Relaxed structures from a DFT study of these cases:
- tricarbonyl(1,3-cyclohexadiene)ruthenium adsorbed on a full inhibitor layer of trimethoxy(propyl)silane (bound by Si(nPr)(OMe)3 + H* → SiC5H13O2* + CH4O; 2.8 per nm²) on amorphous SiO2 with 4.1 OH per nm²
- the reaction [C5H13O2Si]* + Ru(chd)(CO)3 → [C5H13O2Si]Ru(chd)(CO)2* + CO (Ru(chd)(CO)3 = tricarbonyl(1,3-cyclohexadiene)ruthenium) at a full inhibitor layer of trimethoxy(propyl)silane (bound by Si(nPr)(OMe)3 + H* → SiC5H13O2* + CH4O; 2.8 per nm²) on amorphous SiO2 with 4.1 OH per nm²
- the reaction Ru(chd)(CO)3 → Ru(chd)(CO)2* + CO (Ru(chd)(CO)3 = tricarbonyl(1,3-cyclohexadiene)ruthenium) at a full inhibitor layer of trimethoxy(propyl)silane (bound by Si(nPr)(OMe)3 + H* → SiC5H13O2* + CH4O; 2.8 per nm²) on amorphous SiO2 with 4.1 OH per nm²
- the reaction O-H* + Ru(chd)(CO)3 → O-Ru(CO)3(chd·H)* (Ru(chd)(CO)3 = tricarbonyl(1,3-cyclohexadiene)ruthenium) at a full inhibitor layer of trimethoxy(propyl)silane (bound by Si(nPr)(OMe)3 + H* → SiC5H13O2* + CH4O; 2.8 per nm²) on amorphous SiO2 with 4.1 OH per nm²
- tricarbonyl(1,3-cyclohexadiene)ruthenium adsorbed on a full inhibitor layer of trimethoxy(propyl)silane (bound by Si(nPr)(OMe)3 + H* → SiC5H13O2* + CH4O; 2.8 per nm²), less one molecule per cell, on amorphous SiO2 with 4.1 OH per nm²
- the reaction Ru(chd)(CO)3 → Ru(chd)(CO)2* + CO (Ru(chd)(CO)3 = tricarbonyl(1,3-cyclohexadiene)ruthenium) at a full inhibitor layer of trimethoxy(propyl)silane (bound by Si(nPr)(OMe)3 + H* → SiC5H13O2* + CH4O; 2.8 per nm²), less one molecule per cell, on amorphous SiO2 with 4.1 OH per nm²
- the reaction O-H* + Ru(chd)(CO)3 → O-Ru(CO)3(chd·H)* (Ru(chd)(CO)3 = tricarbonyl(1,3-cyclohexadiene)ruthenium) at a full inhibitor layer of trimethoxy(propyl)silane (bound by Si(nPr)(OMe)3 + H* → SiC5H13O2* + CH4O; 2.8 per nm²), less one molecule per cell, on amorphous SiO2 with 4.1 OH per nm²
- the reaction [C5H13O2Si]* + Ru(chd)(CO)3 → [C5H13O2Si]Ru(chd)(CO)2* + CO (Ru(chd)(CO)3 = tricarbonyl(1,3-cyclohexadiene)ruthenium) at a full inhibitor layer of trimethoxy(propyl)silane (bound by Si(nPr)(OMe)3 + H* → SiC5H13O2* + CH4O; 2.8 per nm²), less one molecule per cell, on amorphous SiO2 with 4.1 OH per nm²

They can include metastable forms and reference structures, such as a clean host or a free molecule. Learned potentials proposed many of the starting structures, and made any amorphous part.

A slab (C29H68O71RuSi33), relaxed in r2SCAN+rVV10 with the first 34 atoms held:
202
Lattice="12.0481 0 0 -0.1842 12.0409 0 0 0 32.5" pbc="T T F"
H 6.495 8.504 6
H 1.397 2.37 6.221
H 5.891 4.253 6.189
H 11.44 11.547 6.236
O 0.269 11.591 6.618
O 0.771 2.226 6.933
O 8.161 3.645 7.092
H 10.633 4.226 7.212
Si 6.606 3.958 7.436
Si 6.571 8.685 7.449
Si 0.771 0.764 7.654
O 7.192 10.182 7.744
H 2.94 4.14 7.884
Si 9.444 3.98 8.027
O 5.941 2.668 8.148
O 7.549 7.546 8.092
O 5.076 8.57 8.086
O 2.237 0.405 8.21
O 6.488 5.182 8.481
O 9.145 0.083 8.704
O 11.695 0.874 8.784
O 9.067 5.368 8.81
O 3.884 10.753 8.875
O 9.703 2.679 8.951
Si 7.654 6.183 8.968
Si 7.948 10.878 9.001
Si 3.326 0.06 9.347
Si 10.2 1.178 9.301
Si 4.285 9.267 9.312
O 8.806 9.659 9.647
O 2.968 8.441 9.835
O 6.863 11.426 10.101
O 5.329 9.28 10.562
O 2.308 11.819 10.685
Si 3.017 4.305 9.332
O 3.005 5.897 9.494
O 4.471 1.165 9.664
Si 5.364 2.516 9.662
O 4.384 3.747 9.991
O 1.802 3.594 10.139
O 7.304 6.47 10.514
Si 2.835 7.032 10.602
O 6.559 2.632 10.768
O 10.355 1.091 10.902
Si 9.201 9.481 11.216
O 1.399 6.781 11.329
O 10.676 10.037 11.489
O 11.758 3.276 11.572
O 4.118 7.054 11.611
Si 1.33 3.325 11.666
O 9.022 7.966 11.719
Si 7.114 11.482 11.716
O 9.075 3.17 11.811
Si 10.494 2.339 11.923
Si 4.979 8.412 11.925
O 7.959 0.866 12.038
Si 7.612 2.435 11.981
Si 7.677 7.088 11.957
Si 1.99 0.304 12.121
O 8.173 10.35 12.1
O 1.987 1.934 12.206
O 0.302 11.85 12.338
O 6.413 7.964 12.521
O 1.778 4.568 12.638
Si 1.214 6.099 12.807
Si 11.402 10.639 12.802
O 5.896 11.308 12.769
O 4.009 9.297 12.868
O 8.008 5.943 13.017
O 2.726 11.643 13.248
O 0.234 9.386 13.331
O 10.739 1.837 13.424
O 7.083 2.823 13.456
O 11.809 5.985 13.522
H 9.358 3.893 13.612
O 1.965 7.213 13.738
Si 3.344 10.316 13.94
O 10.346 11.295 13.857
Si 1.137 8.503 14.348
Si 5.911 11.372 14.416
Si 10.252 0.734 14.507
O 9.3 4.234 14.512
H 5.488 4.747 14.46
Si 8.592 5.697 14.518
H 4.439 3.312 14.588
O 8.712 1.106 14.84
Si 7.338 1.977 14.846
H 3.751 4.933 14.787
H 4.551 7.711 14.801
O 6.161 0.861 14.883
H 0.846 2.849 14.909
O 9.742 6.808 14.861
O 2.28 9.513 14.862
O 4.488 10.817 14.943
C 4.632 4.316 14.981
Si 11.314 6.487 15.021
O 7.041 10.445 15.091
H 2.356 1.94 15.206
H 9.652 9.334 15.313
O 0.106 7.848 15.401
C 1.645 2.657 15.632
O 7.437 5.745 15.621
H 2.168 3.592 15.834
H 7.067 6.637 15.824
O 11.081 0.875 15.861
C 4.84 7.705 15.853
O 6.222 8.035 15.982
O 7.151 2.909 16.125
O 11.612 5.403 16.178
H 4.695 6.701 16.25
O 4.854 4.294 16.385
H 4.21 8.406 16.403
Si 6.899 9.472 16.422
C 9.606 9.526 16.384
H 9.73 10.597 16.557
O 0.85 11.52 16.68
H 10.245 3.302 16.812
O 1.113 2.185 16.862
H 10.405 8.982 16.878
O 8.373 9.07 16.928
Si 0.192 0.85 17.003
H 2.838 5.756 17
H 4.859 1.313 17.167
Si 5.991 3.429 17.181
H 8.921 4.411 17.223
H 2.285 10.162 17.209
H 2.814 11.853 17.292
H 4.847 10.314 17.441
C 1.978 11.172 17.478
H 9.113 0.331 17.65
C 9.693 3.764 17.631
H 1.967 7.137 17.628
Si 11.695 5.56 17.823
H 6.148 6.274 17.791
C 5.895 10.262 17.756
C 2.405 6.172 17.913
H 6.213 11.306 17.854
C 5.267 1.923 17.983
O 11.221 7.086 18.135
H 9.227 2.997 18.243
H 1.585 4.167 18.232
H 7.847 6.013 18.229
H 0.358 8.77 18.22
H 6.097 1.336 18.399
O 6.633 4.337 18.359
O 10.586 4.517 18.475
C 1.333 5.208 18.45
C 6.817 5.74 18.463
H 1.737 11.193 18.546
H 4.238 7.127 18.598
C 9.186 0.073 18.711
C 11.614 0.868 18.738
H 3.447 2.851 18.716
H 10.746 10.853 18.69
C 3.496 6.409 18.946
C 11.887 8.081 18.894
H 8.355 11.256 18.898
H 11.216 1.863 18.96
H 5.776 8.494 19.004
C 4.205 2.144 19.07
C 5.999 9.56 19.116
C 10.435 11.806 19.127
H 3.671 1.203 19.246
H 4.011 5.475 19.185
H 8.794 0.918 19.281
H 0.47 0.788 19.354
H 1.296 5.267 19.542
H 6.598 6.041 19.489
H 11.144 8.636 19.466
H 7.029 9.6 19.477
H 0.563 7.647 19.591
H 4.014 10.074 19.819
H 3.066 6.797 19.874
H 8.123 2.813 20.111
C 5.054 10.17 20.143
H 10.457 11.657 20.212
H 5.31 3.581 20.261
O 8.928 7.848 20.33
H 5.261 11.236 20.275
C 4.798 2.627 20.388
C 9.343 6.772 20.408
H 5.533 1.912 20.768
Ru 9.902 5.02 20.751
H 10.389 2.101 20.939
C 1.3 2.732 21.028
C 8.583 3.255 20.988
H 5.148 9.685 21.116
H 4.031 2.752 21.153
H 7.04 4.775 21.241
C 11.592 5.459 21.429
C 9.869 2.885 21.482
C 7.991 4.387 21.579
O 1.257 2.057 21.931
O 0.482 5.738 22.047
C 8.831 5.027 22.573
H 8.487 5.991 22.937
C 10.101 2.902 22.983
H 11.17 2.84 23.188
H 9.652 2.004 23.425
C 9.503 4.166 23.62
H 10.283 4.753 24.111
H 8.775 3.906 24.398

A slab (C28H68O70RuSi33), relaxed in r2SCAN+rVV10 with the first 34 atoms held:
200
Lattice="12.0481 0 0 -0.1842 12.0409 0 0 0 32.5" pbc="T T F"
H 6.495 8.504 6
H 1.397 2.37 6.221
H 5.891 4.253 6.189
H 11.44 11.547 6.236
O 0.269 11.591 6.618
O 0.771 2.226 6.933
O 8.161 3.645 7.092
H 10.633 4.226 7.212
Si 6.606 3.958 7.436
Si 6.571 8.685 7.449
Si 0.771 0.764 7.654
O 7.192 10.182 7.744
H 2.94 4.14 7.884
Si 9.444 3.98 8.027
O 5.941 2.668 8.148
O 7.549 7.546 8.092
O 5.076 8.57 8.086
O 2.237 0.405 8.21
O 6.488 5.182 8.481
O 9.145 0.083 8.704
O 11.695 0.874 8.784
O 9.067 5.368 8.81
O 3.884 10.753 8.875
O 9.703 2.679 8.951
Si 7.654 6.183 8.968
Si 7.948 10.878 9.001
Si 3.326 0.06 9.347
Si 10.2 1.178 9.301
Si 4.285 9.267 9.312
O 8.806 9.659 9.647
O 2.968 8.441 9.835
O 6.863 11.426 10.101
O 5.329 9.28 10.562
O 2.308 11.819 10.685
Si 3.016 4.305 9.331
O 3.005 5.897 9.493
O 4.471 1.165 9.664
Si 5.363 2.516 9.662
O 4.383 3.747 9.991
O 1.8 3.594 10.136
O 7.305 6.469 10.515
Si 2.835 7.032 10.601
O 6.556 2.631 10.77
O 10.354 1.093 10.902
Si 9.202 9.481 11.216
O 1.398 6.781 11.327
O 10.676 10.038 11.491
O 11.756 3.277 11.571
O 4.117 7.053 11.611
Si 1.329 3.325 11.663
O 9.022 7.966 11.719
Si 7.114 11.481 11.715
O 9.071 3.172 11.811
Si 10.491 2.342 11.921
Si 4.978 8.412 11.924
O 7.958 0.866 12.041
Si 7.609 2.435 11.984
Si 7.676 7.09 11.957
Si 1.992 0.303 12.122
O 8.175 10.35 12.099
O 1.986 1.934 12.202
O 0.304 11.848 12.342
O 6.412 7.966 12.521
O 1.779 4.568 12.634
Si 1.214 6.098 12.805
Si 11.401 10.639 12.806
O 5.895 11.303 12.767
O 4.006 9.295 12.867
O 8.004 5.948 13.022
O 2.73 11.645 13.249
O 0.227 9.384 13.339
O 10.735 1.84 13.422
O 7.081 2.821 13.459
O 11.81 5.984 13.521
H 9.344 3.899 13.611
O 1.966 7.214 13.734
Si 3.345 10.316 13.94
O 10.344 11.3 13.859
Si 1.137 8.501 14.349
Si 5.916 11.364 14.414
Si 10.252 0.739 14.509
O 9.291 4.238 14.513
H 5.507 4.766 14.478
Si 8.589 5.704 14.524
H 4.436 3.345 14.567
O 8.714 1.11 14.849
Si 7.335 1.975 14.85
H 0.778 2.85 14.824
H 3.77 4.972 14.787
H 4.536 7.754 14.848
O 6.165 0.854 14.881
O 9.745 6.81 14.862
O 2.28 9.513 14.861
O 4.493 10.809 14.942
C 4.638 4.338 14.98
Si 11.316 6.483 15.022
H 2.34 2.021 15.086
O 7.051 10.438 15.082
H 9.705 9.343 15.316
O 0.113 7.839 15.406
C 1.608 2.708 15.524
O 7.438 5.755 15.631
H 2.088 3.671 15.697
H 7.067 6.645 15.841
O 11.088 0.885 15.859
C 4.833 7.74 15.898
O 6.22 8.045 16.017
O 7.138 2.904 16.131
O 11.608 5.392 16.174
H 4.673 6.737 16.292
O 4.842 4.287 16.386
Si 6.926 9.478 16.423
C 9.637 9.523 16.387
H 4.219 8.451 16.454
H 9.749 10.593 16.574
O 0.876 11.551 16.654
O 1.139 2.226 16.775
H 10.2 3.315 16.766
O 8.401 9.045 16.902
H 10.433 8.982 16.889
Si 0.23 0.89 16.969
H 2.851 5.717 17.041
H 4.921 1.26 17.171
Si 5.975 3.419 17.185
H 8.881 4.412 17.223
H 2.261 10.156 17.22
H 2.847 11.829 17.265
H 4.927 10.436 17.448
C 1.987 11.182 17.464
C 9.658 3.755 17.603
H 1.929 7.091 17.608
H 9.206 0.269 17.714
Si 11.675 5.536 17.821
H 6.094 6.256 17.821
C 5.968 10.308 17.766
C 2.379 6.144 17.929
H 6.358 11.326 17.883
C 5.246 1.916 17.988
O 11.206 7.061 18.136
H 9.201 2.971 18.201
H 1.557 4.131 18.199
H 7.801 6.016 18.241
H 0.356 8.733 18.253
O 6.612 4.323 18.369
H 6.059 1.375 18.492
H 3.343 2.799 18.515
O 10.561 4.489 18.454
C 1.31 5.166 18.452
C 6.777 5.727 18.482
H 1.743 11.236 18.53
H 4.166 7.162 18.646
C 11.691 0.948 18.716
H 10.954 10.893 18.711
C 9.318 0 18.769
H 11.214 1.916 18.894
C 11.861 8.048 18.913
C 4.092 2.146 18.975
C 3.433 6.431 18.988
H 5.727 8.53 18.98
H 8.552 11.136 18.953
C 6.018 9.578 19.113
C 10.596 11.829 19.149
H 3.583 1.193 19.155
H 0.552 0.972 19.33
H 3.965 5.517 19.259
H 8.881 0.807 19.36
H 1.275 5.203 19.544
H 6.565 6.017 19.513
H 11.108 8.609 19.466
H 7.047 9.546 19.479
H 0.514 7.607 19.627
H 4.068 10.209 19.818
H 2.968 6.825 19.896
H 8.14 2.724 20.08
C 5.111 10.229 20.148
H 5.045 3.676 20.189
H 10.657 11.693 20.234
C 4.537 2.719 20.314
H 5.386 11.276 20.302
C 9.316 6.721 20.423
O 8.906 7.801 20.367
Ru 9.879 4.962 20.729
H 5.239 2.044 20.811
H 10.44 2.066 20.858
H 3.686 2.869 20.981
C 8.601 3.165 20.958
H 5.166 9.72 21.112
H 7.025 4.644 21.248
C 9.904 2.821 21.423
C 11.577 5.385 21.397
C 7.99 4.276 21.569
O 0.476 5.642 22.011
C 8.83 4.919 22.563
C 10.178 2.83 22.916
H 8.469 5.868 22.949
H 11.257 2.826 23.081
H 9.794 1.904 23.36
C 9.532 4.053 23.588
H 10.288 4.653 24.099
H 8.813 3.743 24.355

A slab (C24H56O69RuSi32), relaxed in r2SCAN+rVV10 with the first 34 atoms held:
182
Lattice="12.0481 0 0 -0.1842 12.0409 0 0 0 32.5" pbc="T T F"
H 6.495 8.504 6
H 1.397 2.37 6.221
H 5.891 4.253 6.189
H 11.44 11.547 6.236
O 0.269 11.591 6.618
O 0.771 2.226 6.933
O 8.161 3.645 7.092
H 10.633 4.226 7.212
Si 6.606 3.958 7.436
Si 6.571 8.685 7.449
Si 0.771 0.764 7.654
O 7.192 10.182 7.744
H 2.94 4.14 7.884
Si 9.444 3.98 8.027
O 5.941 2.668 8.148
O 7.549 7.546 8.092
O 5.076 8.57 8.086
O 2.237 0.405 8.21
O 6.488 5.182 8.481
O 9.145 0.083 8.704
O 11.695 0.874 8.784
O 9.067 5.368 8.81
O 3.884 10.753 8.875
O 9.703 2.679 8.951
Si 7.654 6.183 8.968
Si 7.948 10.878 9.001
Si 3.326 0.06 9.347
Si 10.2 1.178 9.301
Si 4.285 9.267 9.312
O 8.806 9.659 9.647
O 2.968 8.441 9.835
O 6.863 11.426 10.101
O 5.329 9.28 10.562
O 2.308 11.819 10.685
Si 3.026 4.304 9.329
O 3.042 5.898 9.478
O 4.474 1.159 9.662
Si 5.367 2.509 9.661
O 4.386 3.737 9.995
O 1.801 3.613 10.135
O 7.302 6.468 10.516
Si 2.85 7.027 10.587
O 6.567 2.614 10.759
O 10.351 1.089 10.902
Si 9.19 9.474 11.22
O 1.405 6.777 11.287
O 10.655 10.051 11.503
O 11.75 3.27 11.554
O 4.119 7.056 11.611
Si 1.321 3.328 11.657
O 9.017 7.956 11.723
Si 7.107 11.472 11.719
O 9.067 3.157 11.84
Si 10.496 2.33 11.929
Si 4.973 8.416 11.925
O 7.977 0.846 12.032
Si 7.605 2.408 11.982
Si 7.661 7.093 11.959
Si 1.989 0.308 12.119
O 8.149 10.327 12.104
O 1.987 1.939 12.19
O 0.296 11.864 12.325
O 6.408 7.98 12.521
O 1.746 4.574 12.633
Si 1.192 6.109 12.762
Si 11.401 10.655 12.803
O 5.895 11.328 12.79
O 4.011 9.301 12.874
O 7.937 5.952 13.042
O 0.247 9.405 13.308
O 2.715 11.638 13.252
O 10.766 1.837 13.429
O 7.035 2.764 13.448
O 11.749 6.056 13.397
H 9.314 3.888 13.554
O 1.94 7.209 13.712
Si 3.339 10.313 13.947
O 10.371 11.306 13.888
Si 1.123 8.501 14.326
Si 5.923 11.326 14.44
Si 10.283 0.753 14.534
O 9.279 4.221 14.461
Si 8.574 5.682 14.51
O 8.738 1.112 14.847
H 0.986 2.571 14.787
O 9.708 6.803 14.825
Si 7.338 1.957 14.853
Si 11.288 6.493 14.923
H 4.528 7.614 14.932
O 2.277 9.494 14.858
O 6.23 0.784 14.991
H 2.525 1.7 15.046
O 7.026 10.313 15.041
O 4.481 10.805 14.961
O 0.06 7.849 15.354
C 1.824 2.423 15.475
H 10.021 9.534 15.511
H 2.338 3.375 15.606
O 7.463 5.609 15.678
O 11.115 0.917 15.891
H 7.026 6.457 15.933
H 7.179 3.893 16.01
O 11.664 5.337 15.983
C 4.817 7.714 15.98
O 7.119 2.923 16.108
O 6.227 7.924 16.074
H 4.261 8.539 16.426
Si 7.004 9.345 16.376
H 4.572 6.79 16.502
C 9.687 9.572 16.546
H 9.61 3.387 16.626
O 1.362 1.987 16.749
O 8.493 8.818 16.703
O 0.732 11.345 16.676
H 9.542 10.62 16.834
Si 0.28 0.792 16.976
O 4.307 4.426 17.055
H 2.105 6.897 17.079
H 10.454 9.127 17.179
H 1.993 9.825 17.207
C 1.739 10.83 17.539
H 2.645 11.446 17.503
Si 11.524 5.347 17.623
C 9.607 3.492 17.709
H 6.486 11.332 17.665
H 5.179 10.187 17.802
C 6.274 10.266 17.814
O 10.518 6.616 17.863
H 4.66 0.911 18.007
H 8.798 4.17 18.003
H 6.905 1.992 18.098
C 4.519 3.964 18.084
C 1.753 6.929 18.117
H 1.004 7.729 18.148
H 9.424 2.512 18.156
O 10.869 3.967 18.176
H 1.759 4.749 18.253
C 1.092 5.59 18.469
H 1.386 10.777 18.576
H 9.861 0.006 18.73
C 11.818 0.913 18.749
H 6.954 7.684 18.76
H 3.334 8.259 18.79
H 11.46 1.926 18.945
C 5.132 1.147 18.954
C 6.433 1.737 19.039
H 3.708 6.545 18.986
C 2.907 7.286 19.043
H 9.34 7.839 18.983
H 10.972 10.9 18.978
C 10.028 7.008 19.135
C 6.824 9.817 19.178
H 7.907 9.985 19.196
C 10.635 11.907 19.247
H 0.702 0.833 19.327
H 0.901 5.545 19.547
C 6.531 8.359 19.509
H 9.489 6.189 19.623
H 5.456 8.177 19.551
Ru 4.888 3.16 19.784
H 10.845 7.332 19.791
H 7.861 0.417 19.918
H 6.401 10.457 19.961
H 2.573 7.327 20.083
H 3.399 0.726 20.219
C 4.43 1.056 20.181
C 7.362 1.359 20.17
H 8.153 2.108 20.247
C 6.193 4.395 20.427
H 6.952 8.08 20.476
C 3.341 3.872 20.652
O 7.033 5.073 20.814
C 10.418 11.982 20.753
H 10.256 0.935 21.048
H 9.679 11.253 21.095
C 5.14 1.576 21.317
O 2.44 4.256 21.25
H 11.352 11.789 21.287
C 6.603 1.228 21.497
H 6.685 0.206 21.889
H 4.569 1.665 22.236
H 7.039 1.881 22.257

A slab (C24H56O69RuSi32), relaxed in r2SCAN+rVV10 with the first 34 atoms held:
182
Lattice="12.0481 0 0 -0.1842 12.0409 0 0 0 32.5" pbc="T T F"
H 6.495 8.504 6
H 1.397 2.37 6.221
H 5.891 4.253 6.189
H 11.44 11.547 6.236
O 0.269 11.591 6.618
O 0.771 2.226 6.933
O 8.161 3.645 7.092
H 10.633 4.226 7.212
Si 6.606 3.958 7.436
Si 6.571 8.685 7.449
Si 0.771 0.764 7.654
O 7.192 10.182 7.744
H 2.94 4.14 7.884
Si 9.444 3.98 8.027
O 5.941 2.668 8.148
O 7.549 7.546 8.092
O 5.076 8.57 8.086
O 2.237 0.405 8.21
O 6.488 5.182 8.481
O 9.145 0.083 8.704
O 11.695 0.874 8.784
O 9.067 5.368 8.81
O 3.884 10.753 8.875
O 9.703 2.679 8.951
Si 7.654 6.183 8.968
Si 7.948 10.878 9.001
Si 3.326 0.06 9.347
Si 10.2 1.178 9.301
Si 4.285 9.267 9.312
O 8.806 9.659 9.647
O 2.968 8.441 9.835
O 6.863 11.426 10.101
O 5.329 9.28 10.562
O 2.308 11.819 10.685
Si 3.009 4.304 9.328
O 3.02 5.898 9.482
O 4.469 1.161 9.659
Si 5.357 2.515 9.661
O 4.369 3.739 9.989
O 1.781 3.614 10.133
O 7.295 6.466 10.513
Si 2.848 7.03 10.589
O 6.525 2.624 10.785
O 10.357 1.114 10.901
Si 9.184 9.467 11.22
O 1.408 6.795 11.306
O 10.66 10.014 11.496
O 11.723 3.313 11.562
O 4.119 7.056 11.612
O 9.028 3.18 11.743
Si 1.291 3.335 11.652
O 9.005 7.951 11.735
Si 7.112 11.487 11.719
Si 10.446 2.385 11.915
Si 4.98 8.413 11.925
O 7.959 0.867 12.03
Si 7.6 2.439 11.982
Si 7.665 7.063 11.961
Si 1.972 0.312 12.108
O 8.161 10.342 12.104
O 1.95 1.942 12.19
O 0.289 11.842 12.303
O 6.408 7.948 12.528
O 1.742 4.574 12.635
Si 1.204 6.111 12.77
Si 11.415 10.624 12.784
O 5.906 11.32 12.797
O 4.017 9.301 12.875
O 7.968 5.889 13.011
O 2.697 11.646 13.245
O 0.273 9.377 13.285
O 10.741 1.83 13.393
O 11.761 6.072 13.409
O 7.063 2.783 13.471
O 1.958 7.19 13.744
Si 3.333 10.325 13.93
O 10.401 11.268 13.887
Si 1.143 8.497 14.326
O 9.399 4.189 14.42
Si 5.91 11.345 14.444
Si 10.28 0.728 14.475
Si 8.628 5.619 14.461
H 4.888 7.139 14.653
O 8.726 1.018 14.797
Si 7.375 1.933 14.844
H 1.072 2.744 14.779
O 9.691 6.817 14.794
Si 11.275 6.533 14.911
O 2.282 9.502 14.86
O 4.458 10.838 14.947
O 6.216 0.807 14.985
H 10.029 4.023 15.132
O 6.977 10.32 15.096
H 2.49 1.729 15.156
O 0.068 7.862 15.362
H 9.582 9.324 15.366
C 1.841 2.529 15.527
O 7.516 5.533 15.63
H 2.441 3.427 15.678
C 4.948 7.507 15.678
O 11.102 0.966 15.831
H 4.287 8.365 15.792
H 7.086 6.384 15.889
H 7.259 3.837 16.042
O 11.559 5.353 15.987
O 6.308 7.848 15.976
O 7.289 2.866 16.144
H 4.628 6.717 16.358
Si 6.853 9.345 16.418
C 9.547 9.561 16.427
H 9.634 10.642 16.552
O 0.808 11.53 16.641
O 1.246 2.176 16.772
H 2.197 5.901 16.755
Si 0.23 0.909 16.947
H 10.377 9.067 16.927
O 8.334 9.093 17.018
H 2.832 11.766 17.069
H 2.174 10.128 17.223
H 4.696 9.87 17.445
C 1.966 11.181 17.392
H 9.191 0.544 17.538
Si 11.412 5.36 17.634
H 5.834 11.172 17.645
O 5.649 4.914 17.697
C 5.738 10.081 17.71
C 2.144 6.011 17.845
H 1.048 7.891 17.791
H 2.803 8.075 17.804
O 10.693 6.798 17.921
H 4.24 2.042 18.059
H 8.515 3.429 18.097
O 10.442 4.138 18.102
H 1.274 4.058 18.226
H 8.637 5.192 18.221
H 3.105 5.658 18.23
C 1.974 7.483 18.201
H 6.507 1.807 18.421
C 1.028 5.113 18.395
C 9.087 4.246 18.535
H 1.811 11.339 18.466
C 9.221 0.344 18.611
C 11.672 0.997 18.691
H 6.63 7.563 18.749
H 10.701 11.011 18.674
C 5.538 4.689 18.815
H 8.306 11.603 18.829
H 11.293 2.008 18.873
H 4.893 7.751 19.005
H 3.928 0.692 19.125
H 8.897 1.258 19.113
C 4.436 1.661 19.064
H 9.535 8.028 19.061
C 6.012 9.61 19.146
C 10.432 11.992 19.08
C 10.373 7.342 19.193
H 0.515 0.894 19.324
C 5.942 1.491 19.301
H 1.959 7.621 19.285
C 5.877 8.103 19.329
H 7.02 9.914 19.444
H 6.19 0.436 19.467
H 0.943 5.242 19.482
H 9.048 4.175 19.626
H 11.229 7.891 19.596
H 5.321 10.119 19.827
H 2.795 2.89 19.889
H 10.083 6.567 19.91
C 3.821 2.592 20.087
H 10.417 11.872 20.168
H 6.001 7.824 20.377
C 6.395 2.281 20.508
Ru 5.276 4.195 20.631
H 7.469 2.315 20.666
C 3.968 5.51 21.103
C 6.721 5.169 21.417
O 3.162 6.285 21.363
C 4.199 2.471 21.463
C 5.585 2.298 21.692
O 7.625 5.729 21.848
H 3.506 2.613 22.283
H 5.996 2.296 22.694
